Relaxed structures from a DFT study of an O vacancy in a stack of amorphous HfO2 between TaN(001) electrodes with 4.8 more O per nm²

They can include metastable forms and reference structures, such as a clean host or a free molecule. Learned potentials proposed many of the starting structures, and made any amorphous part.

A periodic cell (Hf57N65O125Ta65), relaxed in r2SCAN:
312
Lattice="11.2093 0 0 0 11.2093 0 -0.2153 0.2225 28.7962" pbc="T T T"
Ta 3.743 1.178 0.04
Ta 5.529 3.654 0.036
Ta 10.811 0.149 0.068
N 5.867 1.368 0.051
Ta 7.892 1.934 0.076
Ta 1.125 2.739 0.106
Ta 9.755 4.29 0.116
N 5.133 5.779 0.091
Ta 7.325 6.283 0.121
Ta 2.012 9.78 0.105
N 4.178 10.189 0.111
N 8.41 10.854 0.107
N 3.315 3.267 0.159
N 0.655 4.872 0.197
N 9.402 6.579 0.214
N 6.877 8.346 0.194
N 11.095 9.237 0.203
N 2.373 7.669 0.256
N 2.919 5.453 1.523
Ta 1.641 0.6 2.004
Ta 7.687 3.952 2.001
N 9.002 8.793 1.997
N 6.291 10.384 1.992
N 3.717 1.287 2.145
Ta 10.304 2.377 2.067
N 0.276 7.062 2.059
N 4.619 7.999 2.09
N 10.61 0.155 2.33
Ta 5.907 1.354 2.304
N 8.135 1.796 2.276
Ta 3.258 3.488 2.298
N 5.494 3.59 2.258
Ta 0.933 5.007 2.326
Ta 4.904 5.763 2.347
N 7.094 6.053 2.263
Ta 9.26 6.669 2.341
Ta 6.864 8.283 2.332
N 2.098 9.592 2.289
Ta 4.171 10.278 2.273
Ta 8.366 10.816 2.298
N 1.216 2.799 2.351
N 9.87 4.516 2.401
Ta 2.488 7.354 2.368
Ta 11.158 9.219 2.406
N 1.702 0.698 4.197
Ta 3.825 0.931 4.261
N 10.166 2.235 4.288
N 7.588 4.026 4.292
Ta 0.321 7.166 4.308
Ta 4.623 7.832 4.318
Ta 6.407 10.626 4.337
Ta 7.274 6.289 4.381
Ta 8.852 8.751 4.365
Ta 10.83 0.156 4.539
Ta 7.996 1.835 4.471
N 3.264 3.122 4.513
Ta 5.372 3.74 4.462
N 0.694 4.992 4.528
Ta 2.909 5.373 4.486
Ta 1.896 9.743 4.48
N 4.182 10.017 4.535
N 8.638 10.94 4.455
N 5.841 1.586 4.581
Ta 1.09 2.773 4.553
Ta 9.777 4.427 4.647
N 9.443 6.598 4.587
N 2.452 7.599 4.572
N 6.697 8.444 4.648
N 5.117 5.822 4.698
N 10.96 9.204 4.697
Ta 1.516 0.666 6.531
N 3.629 0.991 6.485
N 6.334 10.637 6.525
N 7.995 1.825 6.626
Ta 10.171 2.483 6.571
Ta 7.816 4.042 6.581
N 4.544 7.987 6.597
N 8.889 8.788 6.627
Ta 8.448 10.801 6.627
N 10.537 0.227 6.741
Ta 3.473 3.148 6.725
N 5.648 3.753 6.662
Ta 0.699 4.788 6.688
N 2.848 5.37 6.693
N 7.217 6.233 6.66
N 0.357 7.035 6.662
N 2.101 9.741 6.666
Ta 5.714 1.563 6.796
N 1.211 2.76 6.812
Ta 9.376 6.794 6.817
Ta 2.456 7.607 6.765
Ta 6.652 8.398 6.883
Ta 11.125 9.214 6.931
Ta 4.278 10.152 6.876
N 9.846 4.652 6.989
Ta 5.01 5.826 6.988
N 1.631 0.624 8.71
N 10.247 2.38 8.68
Ta 3.842 0.967 8.814
Ta 8.168 2.15 8.753
N 3.145 3.1 8.836
N 7.717 4.159 8.779
N 0.751 4.959 8.83
Ta 6.384 10.414 8.8
N 8.494 10.925 8.759
Ta 10.622 0.076 8.867
Ta 5.285 3.706 8.891
Ta 7.356 6.237 8.91
Ta 0.273 7.24 8.943
N 2.478 7.469 8.896
Ta 4.616 7.845 8.927
Ta 1.869 9.671 8.927
N 6.032 1.517 8.96
Ta 2.928 5.27 8.982
N 9.387 6.748 8.974
N 7.01 8.386 9.076
N 4.101 9.974 9.055
N 10.833 9.247 9.204
N 5.108 5.781 9.284
Ta 1.003 2.566 9.443
Ta 9.915 4.504 9.354
Ta 8.857 8.975 9.909
O 11.084 0.897 10.599
O 8.056 2.243 10.776
O 11.053 3.517 10.837
O 6.197 10.604 10.788
O 4.088 0.846 10.921
O 5.199 3.466 10.892
O 2.759 5.041 10.925
O 7.215 5.887 10.908
O 0.668 7.121 11.009
O 2.146 9.682 10.973
O 1.926 2.229 11.113
O 9.757 5.363 11.117
O 4.681 7.883 11.064
Hf 6.125 1.408 11.23
O 9.056 10.349 11.235
Hf 4.229 9.915 11.537
Hf 5.303 5.927 11.553
O 8.582 8.016 11.565
Hf 0.716 5.214 11.939
Hf 3.491 3.015 12.245
Hf 0.796 0.846 12.354
Hf 1.282 8.463 12.511
Hf 8.878 2.55 12.625
Hf 8.634 6.199 12.55
O 0.159 10.167 12.735
O 7.547 1.082 12.889
O 5.199 2.112 13.014
O 7.865 4.252 13.045
O 4.403 4.828 13.034
Hf 9.323 9.532 13.008
O 6.524 6.629 13.119
O 5.286 10.523 13.126
O 1.898 4.012 13.183
O 2.558 1.245 13.306
O 10.386 7.824 13.272
O 3.1 9.112 13.268
O 10.604 1.81 13.361
O 1.65 6.545 13.354
O 10.55 5.267 13.511
Hf 5.992 0.708 14.193
O 7.701 8.966 14.255
Hf 3.015 5.179 14.513
O 4.254 6.943 14.663
O 9.527 10.739 14.675
O 8.659 2.631 14.783
O 8.54 6.194 14.869
Hf 11.061 6.677 14.904
Hf 6.28 7.543 14.856
O 1.145 8.519 14.9
O 3.422 3.16 15.059
Hf 7.495 4.291 15.073
O 0.683 0.443 15.265
Hf 2.578 1.163 15.297
Hf 3.239 8.536 15.315
O 4.476 0.622 15.573
Hf 10.04 1.43 15.62
O 5.152 9.173 15.743
O 1.602 6.047 15.835
O 7.036 11.324 15.852
O 6.223 3.015 16.005
O 9.976 8.255 15.997
O 6.308 5.856 16.087
Hf 8.319 9.752 16.097
Hf 0.33 9.822 16.189
O -0.046 2.849 16.494
O 2.541 10.252 16.489
O 7.337 8.043 16.735
O 3.731 5.094 16.757
Hf 4.373 3.201 16.913
O 10.56 5.731 16.907
O 8.411 4.352 16.958
Hf 8.639 6.49 16.962
O 2.707 1.999 17.13
Hf 5.429 10.722 17.102
O 9.865 10.737 17.075
O 3.429 7.608 17.241
O 8.982 1.789 17.524
Hf 2.058 6.147 17.826
O 5.357 1.52 17.865
Hf 10.3 3.913 17.898
Hf 5.202 6.372 17.86
O 0.794 8.88 17.942
O 0.824 0.459 18.017
O 7.143 10.12 18.023
Hf 7.217 2.654 18.05
O 5.705 4.235 18.412
O 1.254 4.313 18.558
O 9.36 7.54 18.58
O 7.267 6.294 18.707
Hf 2.243 10.295 18.691
Hf 1.685 2.272 18.782
O 4.383 10.539 18.868
Hf 10.172 0.281 18.965
O 3.608 3.038 19.205
O 3.697 5.892 19.156
O 5.516 8.048 19.177
Hf 7.556 8.489 19.204
O 10.901 2.317 19.281
O 8.44 3.574 19.402
O 0.939 6.765 19.51
Hf 10.858 8.385 19.62
O 9.225 9.765 19.658
O 6.738 1.53 19.792
O 2.592 0.811 19.918
Hf 4.641 1.296 19.861
O 10.254 4.902 20.103
O 0.49 10.285 20.056
O 2.702 9.038 20.229
Hf 4.456 4.463 20.368
Hf 8.105 5.368 20.375
O 9.133 1.101 20.513
Hf 4.679 9.086 20.814
Hf 9.931 2.9 21.006
Hf 0.979 5.421 21.045
O 8.392 7.229 21.067
O 6.922 9.411 21.055
O 6.273 4.897 21.225
Hf 7.386 0.327 21.298
O 5.209 11.26 21.405
O 4.839 2.705 21.497
O 0.773 3.339 21.523
O 2.994 4.963 21.62
O 10.906 8.46 21.739
O 4.648 7.418 21.842
Hf 1.541 9.696 21.904
O 8.53 4.131 22.093
O 1.821 7.071 22.155
O 0.918 0.266 22.546
Hf 8.462 8.631 22.496
O 3.464 9.957 22.454
O 8.835 10.579 22.515
O 10.82 5.649 22.558
O 7.191 1.665 22.702
O 10.259 1.906 22.767
Hf 6.277 3.492 22.839
Hf 3.613 6.388 23.14
Hf 4.311 0.315 23.42
Hf 1.061 2.442 23.375
Hf 0.326 7.381 23.579
Hf 10.345 11.314 23.632
O 4.776 4.716 23.824
Hf 9.447 4.704 23.848
O 1.291 9.159 23.98
O 6.124 10.833 24.021
O 2.837 1.616 24.083
O 7.302 8.277 24.07
O 9.811 8.503 24.058
O 5.295 2.157 24.329
O 2.043 4.012 24.287
O 7.614 3.409 24.535
O 4.486 8.026 24.53
O 10.81 3.484 24.639
O 8.027 5.799 24.638
O 2.066 6.734 24.639
O 9.014 0.924 24.871
O 0.457 1.095 24.982
O 10.568 6.171 24.987
Hf 7.067 1.316 25.076
O 3.583 10.53 25.083
Hf 3.856 3.419 25.334
Hf 6.036 9.293 25.34
Hf 2.803 8.493 25.513
Hf 8.75 7.491 25.584
Hf 0.908 4.883 25.82
Hf 2.126 0.484 26.026
Hf 7.4 4.5 26.347
Hf 10.052 2.182 26.353
O 2.844 4.755 26.546
O 7.842 9.081 26.509
O 6.311 11.207 26.531
O 3.477 1.782 26.7
O 5.418 3.877 26.681
O 9.463 4.368 26.719
O 7.843 2.266 26.776
O 1.865 9.831 26.838
O 0.695 3.112 26.856
O 7.296 6.487 26.883
O 10.373 0.307 26.97
O 3.492 7.291 27.025
O 0.989 6.583 27.062
O 10.046 8.082 27.052
O 5.108 9.104 27.105
Ta 2.636 5.893 28.256
N 1.476 0.899 28.39
Ta 8.744 9.031 28.407
Ta 6.051 10.567 28.396
N 9.883 2.407 28.614
N 7.394 4.341 28.553
Ta -0.019 7.345 28.609
Ta 4.361 8.095 28.692

A periodic cell (Hf57N65O125Ta65), relaxed in r2SCAN:
312
Lattice="11.2093 0 0 0 11.2093 0 -0.2153 0.2225 28.7962" pbc="T T T"
Ta 10.77 0.172 0.032
Ta 3.634 1.171 0.039
N 5.819 1.365 0.058
Ta 7.874 1.925 0.074
Ta 1.047 2.785 0.107
Ta 5.512 3.653 0.065
Ta 9.72 4.289 0.126
N 5.079 5.77 0.129
Ta 7.224 6.297 0.078
Ta 1.977 9.784 0.088
N 4.142 10.201 0.111
N 8.333 10.844 0.102
N 3.269 3.271 0.163
N 0.604 4.898 0.226
N 2.321 7.645 0.236
N 6.811 8.376 0.193
N 11.044 9.255 0.193
N 9.321 6.598 0.257
N 2.858 5.444 1.535
Ta 7.611 3.949 2.043
N 0.217 7.07 2.029
N 8.961 8.798 2.042
N 6.2 10.417 2.027
Ta 1.623 0.55 2.083
N 3.713 1.3 2.136
Ta 10.272 2.384 2.079
N 4.56 8.007 2.09
N 10.585 0.139 2.336
Ta 5.904 1.376 2.316
N 8.117 1.789 2.263
Ta 3.191 3.493 2.301
N 5.423 3.598 2.297
N 7.06 6.096 2.268
Ta 6.8 8.336 2.339
N 2.038 9.538 2.278
Ta 4.073 10.273 2.264
Ta 8.303 10.817 2.267
N 1.168 2.788 2.386
N 9.799 4.511 2.423
Ta 0.858 5.026 2.359
Ta 4.85 5.772 2.37
Ta 9.226 6.674 2.389
Ta 2.425 7.356 2.357
Ta 11.123 9.195 2.376
N 1.613 0.653 4.298
Ta 3.747 0.917 4.261
N 10.107 2.232 4.299
N 7.521 4.015 4.322
Ta 0.324 7.111 4.3
Ta 4.537 7.808 4.326
Ta 7.909 1.81 4.431
Ta 7.268 6.277 4.423
Ta 8.773 8.663 4.375
Ta 6.343 10.632 4.353
N 8.572 10.883 4.405
N 3.183 3.104 4.512
Ta 5.268 3.73 4.497
Ta 2.87 5.367 4.519
Ta 1.841 9.715 4.464
N 4.129 10.008 4.528
Ta 10.709 0.153 4.617
N 5.748 1.58 4.585
Ta 1.042 2.722 4.633
N 0.659 4.939 4.578
N 9.461 6.558 4.587
N 2.416 7.594 4.623
N 6.6 8.435 4.622
N 10.891 9.165 4.595
Ta 9.719 4.407 4.673
N 5.088 5.819 4.687
N 3.554 0.973 6.495
N 6.282 10.627 6.537
Ta 1.417 0.713 6.602
N 7.924 1.819 6.607
Ta 10.127 2.449 6.609
Ta 7.768 4.03 6.581
N 4.467 7.952 6.592
N 8.818 8.783 6.621
N 2.006 9.782 6.627
Ta 8.434 10.826 6.59
Ta 3.401 3.143 6.725
N 5.591 3.723 6.657
Ta 0.633 4.776 6.72
N 2.795 5.369 6.749
N 7.184 6.224 6.656
N 0.282 7.059 6.652
Ta 5.652 1.536 6.798
Ta 9.349 6.802 6.754
Ta 11.044 9.296 6.772
Ta 4.188 10.126 6.843
N 10.483 0.26 6.914
N 1.141 2.782 6.939
Ta 2.35 7.628 6.872
Ta 6.575 8.409 6.854
N 9.784 4.638 7.028
Ta 4.997 5.813 6.982
N 1.588 0.554 8.738
N 10.144 2.368 8.73
N 8.391 10.854 8.712
Ta 3.798 0.991 8.826
Ta 8.059 2.139 8.757
N 7.635 4.138 8.783
Ta 6.318 10.371 8.797
N 3.118 3.075 8.859
Ta 5.286 3.667 8.902
N 0.677 5.074 8.851
Ta 7.183 6.188 8.899
N 9.305 6.817 8.871
Ta 4.601 7.864 8.945
Ta 1.995 9.568 8.9
N 5.978 1.475 8.975
Ta 2.862 5.234 8.998
Ta 0.391 7.271 8.975
N 2.536 7.38 9.039
N 10.9 9.233 9.005
N 6.883 8.322 9.06
N 4.124 9.998 9.065
Ta 10.378 11.183 9.108
Ta 9.898 4.507 9.344
N 5 5.762 9.287
Ta 0.929 2.436 9.46
Ta 8.801 8.746 9.717
O 11.111 0.944 10.639
O 7.987 2.222 10.758
O 10.99 3.529 10.832
O 6.224 10.55 10.796
O 4.053 0.835 10.908
O 5.169 3.507 10.87
O 2.656 4.949 10.932
O 7.183 5.898 10.886
O 9.401 10.29 10.92
O 0.684 7.161 11.02
O 2.223 9.647 10.974
O 1.89 2.222 11.149
O 9.748 5.449 11.072
O 4.694 7.895 11.069
Hf 6.055 1.353 11.318
O 8.485 8.085 11.472
Hf 5.289 5.953 11.567
Hf 4.264 9.963 11.604
Hf 0.677 5.239 11.947
Hf 3.427 3.115 12.229
Hf 0.836 0.893 12.448
Hf 8.622 6.259 12.547
Hf 1.364 8.507 12.523
Hf 8.846 2.608 12.566
O 0.213 10.192 12.691
Hf 9.358 9.577 12.819
O 7.514 1.15 12.871
O 5.177 2.344 12.991
O 7.876 4.314 12.996
O 4.316 4.91 13.03
O 6.5 6.633 13.097
O 5.267 10.947 13.053
O 1.843 4.053 13.226
O 10.347 7.87 13.195
O 10.577 1.879 13.335
O 3.215 9.142 13.282
O 2.576 1.33 13.372
O 1.624 6.567 13.362
O 10.499 5.339 13.497
O 7.733 8.925 14.138
Hf 5.978 1.076 14.3
O 9.403 10.833 14.407
Hf 2.989 5.215 14.571
O 8.564 2.63 14.716
O 4.281 6.949 14.695
O 8.433 6.253 14.828
O 1.217 8.59 14.82
Hf 11.09 6.757 14.874
Hf 6.329 7.544 14.854
Hf 7.45 4.308 15.029
O 0.679 0.408 15.156
O 3.298 3.204 15.164
Hf 2.538 1.2 15.381
Hf 9.997 1.385 15.428
Hf 3.304 8.551 15.365
O 4.462 0.686 15.616
O 7.08 0.164 15.748
O 6.055 3.047 15.744
O 5.215 9.212 15.704
O 1.642 6.199 15.876
O 10.068 8.373 15.871
Hf 8.355 9.781 15.92
O 6.337 5.889 16.146
Hf 0.409 9.797 16.21
O -0.063 2.825 16.253
O 2.549 10.282 16.497
O 10.511 5.711 16.704
O 7.418 8.09 16.691
O 3.761 5.127 16.793
O 9.909 10.86 16.809
O 8.384 4.315 16.893
Hf 4.354 3.211 16.951
Hf 8.596 6.443 16.96
Hf 5.531 10.77 17.071
O 2.696 1.974 17.258
O 3.538 7.652 17.279
O 8.983 1.842 17.494
Hf 10.406 3.877 17.668
O 5.485 1.601 17.859
Hf 2.14 6.203 17.877
Hf 5.279 6.395 17.909
O 0.881 8.818 17.913
O 7.259 10.23 17.945
O 0.807 0.417 18.174
Hf 7.29 2.806 18.215
O 1.252 4.312 18.386
O 5.755 4.264 18.394
O 9.485 7.552 18.392
Hf 10.045 0.445 18.726
Hf 2.316 10.232 18.742
O 7.384 6.32 18.767
O 4.457 10.621 18.796
Hf 1.718 2.268 18.965
O 5.649 8.099 19.113
Hf 7.719 8.505 19.092
O 10.895 2.417 19.164
O 3.773 5.903 19.206
O 3.667 3.063 19.251
O 8.561 3.753 19.433
O 9.408 9.846 19.421
O 1.024 6.752 19.559
Hf 10.86 8.34 19.66
Hf 4.721 1.294 19.825
O 6.794 1.665 19.882
O 2.679 0.781 19.994
O 2.987 8.955 20.17
O 0.77 9.994 20.169
O 9.165 1.135 20.421
Hf 4.54 4.477 20.427
O 10.342 5.026 20.433
Hf 8.311 5.563 20.608
Hf 4.884 9.038 20.797
Hf 10.012 2.905 20.995
O 7.11 9.389 20.996
Hf 1.089 5.422 21.134
Hf 7.511 0.318 21.317
O 6.355 4.898 21.259
O 5.354 11.216 21.329
O 0.964 3.236 21.352
O 4.857 2.686 21.549
O 3.094 5.031 21.685
O 10.816 8.306 21.789
O 4.843 7.388 21.852
Hf 1.758 9.481 21.894
O 8.543 3.909 22.116
O 1.942 7.289 22.18
Hf 8.595 8.476 22.299
O 8.822 6.442 22.445
O 3.631 9.913 22.426
O 8.95 10.531 22.415
O 0.89 11.187 22.631
O 10.393 1.795 22.658
O 7.187 1.608 22.752
Hf 6.341 3.468 22.826
O 0.106 5.474 22.844
Hf 3.751 6.431 23.172
Hf 4.486 0.314 23.293
Hf 1.061 2.304 23.293
Hf 0.347 7.44 23.623
Hf 9.378 4.862 23.74
Hf 10.382 11.061 23.689
O 2.834 1.356 23.883
O 4.823 4.722 23.876
O 6.258 10.812 23.994
O 7.405 8.328 24.053
O 9.951 8.791 24.148
O 1.466 9.089 24.122
O 2.1 3.784 24.325
O 5.285 2.125 24.369
O 4.554 7.921 24.534
O 7.582 3.425 24.554
O 10.738 3.529 24.584
O 2.119 6.634 24.646
O 9.061 0.937 24.808
O 8.013 5.784 24.835
O 0.495 1.099 24.989
Hf 7.122 1.312 25.044
O 10.501 6.301 24.995
O 3.824 10.436 25.013
Hf 6.05 9.284 25.29
Hf 3.918 3.445 25.364
Hf 8.777 7.58 25.486
Hf 2.888 8.442 25.545
Hf 0.924 4.88 25.644
Hf 2.286 0.385 25.733
Hf 10.07 2.235 26.268
Hf 7.414 4.507 26.367
O 6.285 11.205 26.517
O 2.811 4.724 26.554
O 7.82 9.085 26.551
O 3.38 1.735 26.662
O 5.404 3.887 26.747
O 7.848 2.255 26.778
O 9.432 4.367 26.8
O 1.948 9.877 26.808
O 0.632 3.211 26.873
O 7.188 6.518 26.936
O 10.321 0.343 26.966
O 0.95 6.51 27.049
O 3.486 7.21 27.061
O 10.003 8.068 27.078
O 5.047 9.083 27.068
Ta 2.566 5.836 28.252
Ta 5.987 10.597 28.34
Ta 8.696 9.001 28.407
N 1.374 0.94 28.562
N 9.842 2.415 28.631
N 7.375 4.346 28.601
Ta -0.043 7.321 28.589
Ta 4.35 8.089 28.687

A periodic cell (Hf57N65O125Ta65, net moment 1 μB), relaxed in r2SCAN:
312
Lattice="11.2093 0 0 0 11.2093 0 -0.2153 0.2225 28.7962" pbc="T T T"
Ta 10.78 0.177 0.029
Ta 3.641 1.183 0.021
Ta 5.512 3.684 0.05
N 5.834 1.385 0.059
Ta 7.882 1.946 0.068
Ta 1.078 2.791 0.091
N 3.288 3.294 0.141
Ta 9.729 4.31 0.118
N 5.111 5.794 0.112
Ta 7.298 6.309 0.11
Ta 2.005 9.81 0.074
N 4.158 10.221 0.101
N 8.358 10.867 0.102
N 0.63 4.915 0.221
N 9.378 6.612 0.239
N 2.338 7.669 0.234
N 6.843 8.377 0.196
N 11.079 9.262 0.197
N 2.885 5.462 1.521
Ta 1.643 0.602 2.029
Ta 7.653 3.969 2.022
N 8.983 8.816 2.017
N 6.241 10.421 2.011
N 3.73 1.316 2.124
Ta 10.287 2.411 2.07
N 0.249 7.089 2.066
N 4.587 8.022 2.083
N 8.134 1.803 2.246
N 10.596 0.175 2.303
Ta 5.916 1.397 2.307
Ta 3.224 3.509 2.291
N 5.459 3.617 2.273
Ta 0.898 5.038 2.347
N 7.075 6.091 2.272
Ta 6.829 8.328 2.332
N 2.067 9.583 2.258
Ta 4.115 10.297 2.265
Ta 8.331 10.825 2.276
N 1.193 2.817 2.357
N 9.836 4.545 2.414
Ta 4.875 5.788 2.354
Ta 9.242 6.699 2.367
Ta 2.457 7.369 2.356
Ta 11.141 9.236 2.397
N 1.664 0.703 4.229
Ta 3.782 0.945 4.247
N 10.111 2.255 4.288
N 7.549 4.042 4.305
Ta 0.293 7.192 4.323
Ta 4.571 7.846 4.314
Ta 6.356 10.653 4.343
Ta 7.913 1.836 4.409
Ta 7.259 6.31 4.4
Ta 8.812 8.746 4.367
Ta 1.854 9.746 4.446
N 8.595 10.945 4.423
Ta 10.78 0.193 4.545
N 3.216 3.138 4.501
Ta 5.313 3.765 4.474
Ta 2.88 5.395 4.492
N 4.14 10.033 4.525
N 5.769 1.609 4.583
Ta 1.054 2.776 4.584
N 0.673 5.006 4.556
N 9.431 6.61 4.602
N 2.421 7.618 4.59
N 6.647 8.466 4.638
Ta 9.746 4.444 4.652
N 5.092 5.85 4.693
N 10.912 9.237 4.678
Ta 1.474 0.732 6.542
N 3.587 1.015 6.479
N 6.277 10.657 6.528
N 7.953 1.844 6.587
Ta 10.139 2.506 6.569
N 5.611 3.767 6.65
Ta 7.787 4.06 6.578
N 4.499 7.995 6.603
N 8.849 8.817 6.629
N 2.037 9.806 6.615
Ta 8.4 10.83 6.595
N 10.498 0.259 6.748
Ta 3.424 3.183 6.715
Ta 0.663 4.816 6.711
N 2.812 5.409 6.712
N 7.188 6.256 6.658
N 0.321 7.072 6.687
Ta 5.671 1.582 6.791
Ta 9.343 6.834 6.811
Ta 2.412 7.668 6.82
N 1.165 2.806 6.868
Ta 6.6 8.427 6.872
Ta 11.096 9.261 6.912
Ta 4.208 10.163 6.869
N 9.806 4.678 6.997
Ta 4.985 5.836 6.988
N 1.592 0.632 8.703
Ta 8.095 2.159 8.741
N 10.171 2.394 8.683
N 8.44 10.929 8.732
Ta 3.812 1.015 8.813
N 3.129 3.119 8.838
N 7.669 4.177 8.778
Ta 6.345 10.43 8.797
Ta 10.513 0.077 8.87
Ta 5.292 3.729 8.885
N 0.698 5.009 8.863
Ta 7.272 6.249 8.911
N 9.335 6.791 8.95
Ta 4.592 7.893 8.948
Ta 1.891 9.664 8.905
N 5.99 1.531 8.962
Ta 2.88 5.281 8.975
Ta 0.269 7.28 8.979
N 2.462 7.456 8.961
N 6.942 8.393 9.071
N 4.084 10.021 9.068
N 10.829 9.272 9.166
N 5.041 5.813 9.287
Ta 0.922 2.53 9.44
Ta 9.881 4.528 9.351
Ta 8.822 8.912 9.854
O 11.063 0.9 10.581
O 8.019 2.244 10.748
O 6.176 10.611 10.786
O 4.058 0.911 10.913
O 5.197 3.54 10.87
O 10.948 3.499 10.853
O 2.689 4.982 10.923
O 7.189 5.906 10.9
O 0.665 7.152 11.03
O 2.155 9.749 11.009
O 1.86 2.227 11.109
O 9.757 5.426 11.101
O 4.673 7.918 11.078
O 9.077 10.324 11.152
Hf 6.083 1.413 11.283
O 8.53 8.014 11.532
Hf 5.289 5.946 11.557
Hf 4.232 9.982 11.585
Hf 0.689 5.219 11.941
Hf 3.434 3.079 12.167
Hf 0.822 0.794 12.329
Hf 1.324 8.475 12.531
Hf 8.904 2.589 12.55
Hf 8.638 6.219 12.565
O 0.136 10.122 12.714
O 7.506 1.193 12.878
Hf 9.305 9.512 12.933
O 5.15 2.29 12.986
O 7.886 4.272 13.004
O 4.333 4.875 13.019
O 6.51 6.597 13.134
O 5.255 10.841 13.088
O 1.862 4.014 13.188
O 2.537 1.27 13.313
O 10.606 1.77 13.322
O 10.331 7.79 13.274
O 3.168 9.113 13.284
O 1.627 6.534 13.36
O 10.522 5.258 13.52
O 7.715 8.88 14.243
Hf 5.967 0.999 14.263
Hf 2.986 5.171 14.53
O 9.373 10.796 14.494
O 8.649 2.632 14.727
O 4.278 6.91 14.697
O 8.491 6.197 14.896
Hf 11.052 6.681 14.91
Hf 6.321 7.486 14.882
O 1.183 8.524 14.858
Hf 7.484 4.26 15.029
O 3.299 3.164 15.135
O 0.688 0.352 15.204
Hf 2.528 1.195 15.316
Hf 3.288 8.516 15.342
Hf 10.04 1.354 15.439
O 4.435 0.657 15.594
O 5.213 9.142 15.739
O 7.026 0.127 15.777
O 6.096 2.997 15.773
O 1.608 6.086 15.859
O 10.04 8.296 16.026
Hf 8.322 9.773 16.009
O 6.354 5.858 16.163
Hf 0.403 9.756 16.232
O -0.044 2.789 16.316
O 2.569 10.207 16.522
O 3.753 5.071 16.781
O 10.519 5.678 16.822
O 7.462 8.05 16.822
O 9.908 10.822 16.845
Hf 4.358 3.16 16.93
O 8.383 4.273 16.924
Hf 8.599 6.376 17.031
Hf 5.454 10.737 17.059
O 2.705 1.923 17.227
O 3.483 7.585 17.26
O 8.998 1.79 17.525
Hf 10.385 3.816 17.738
Hf 2.114 6.123 17.846
O 5.454 1.546 17.86
Hf 5.228 6.349 17.898
O 0.877 8.773 17.94
O 7.187 10.203 17.968
O 0.816 0.37 18.125
Hf 7.265 2.73 18.176
O 1.254 4.246 18.427
O 5.734 4.191 18.377
Hf 2.31 10.218 18.738
Hf 10.075 0.365 18.757
O 7.228 6.271 18.781
O 9.388 7.204 18.804
O 4.435 10.581 18.825
Hf 1.723 2.221 18.917
O 5.567 8.1 19.101
Hf 7.612 8.477 19.067
O 10.905 2.33 19.201
O 3.651 3.018 19.247
O 3.747 5.849 19.196
O 9.386 9.694 19.307
O 8.538 3.689 19.417
O 1.025 6.691 19.543
Hf 10.923 8.303 19.627
Hf 4.707 1.267 19.836
O 6.782 1.62 19.872
O 2.663 0.75 19.988
O 2.916 8.933 20.18
O 0.704 10.041 20.155
O 9.155 1.044 20.426
Hf 4.526 4.437 20.418
O 10.353 4.909 20.389
Hf 8.303 5.49 20.52
Hf 4.822 9.036 20.791
Hf 10.001 2.836 21.009
O 7.094 9.337 20.989
Hf 1.075 5.364 21.114
O 6.35 4.859 21.227
Hf 7.477 0.298 21.331
O 5.336 11.184 21.342
O 0.935 3.2 21.4
O 4.843 2.654 21.544
O 3.08 5.009 21.675
O 10.775 8.269 21.728
O 4.817 7.387 21.844
Hf 1.71 9.501 21.897
O 8.534 3.898 22.083
O 1.915 7.28 22.166
O 8.792 6.444 22.309
Hf 8.512 8.476 22.409
O 3.581 9.921 22.419
O 8.916 10.506 22.429
O 0.866 11.201 22.629
O 7.182 1.603 22.744
O 10.354 1.762 22.684
Hf 6.327 3.461 22.825
O 0.061 5.474 22.802
Hf 3.722 6.427 23.159
Hf 4.452 0.305 23.316
Hf 1.038 2.301 23.318
Hf 0.318 7.422 23.589
Hf 9.374 4.858 23.702
Hf 10.361 11.059 23.703
O 2.81 1.359 23.91
O 4.809 4.719 23.851
O 6.235 10.805 23.994
O 7.363 8.294 24.07
O 9.896 8.751 24.111
O 1.403 9.09 24.093
O 2.076 3.795 24.319
O 5.272 2.121 24.353
O 7.572 3.416 24.538
O 4.519 7.93 24.526
O 10.716 3.527 24.564
O 2.085 6.634 24.625
O 9.037 0.92 24.812
O 7.995 5.777 24.771
O 0.473 1.083 25.004
O 10.482 6.291 24.974
O 3.792 10.435 25.022
Hf 7.104 1.311 25.052
Hf 6.026 9.297 25.323
Hf 3.903 3.453 25.359
Hf 8.749 7.537 25.548
Hf 2.843 8.427 25.529
Hf 0.904 4.883 25.656
Hf 2.267 0.399 25.776
Hf 10.057 2.23 26.275
Hf 7.419 4.512 26.35
O 2.804 4.739 26.532
O 7.821 9.105 26.53
O 6.276 11.21 26.521
O 3.4 1.755 26.648
O 5.405 3.906 26.722
O 7.848 2.268 26.766
O 9.439 4.379 26.778
O 1.933 9.86 26.798
O 0.631 3.21 26.852
O 7.281 6.526 26.92
O 10.288 0.337 26.963
O 0.946 6.54 27.035
O 3.479 7.223 27.04
O 10.022 8.102 27.062
O 5.065 9.079 27.089
Ta 2.574 5.851 28.243
Ta 8.711 9.041 28.402
Ta 6.007 10.598 28.367
N 1.38 0.943 28.488
N 9.858 2.427 28.622
N 7.375 4.356 28.579
Ta -0.032 7.35 28.581
Ta 4.34 8.087 28.691
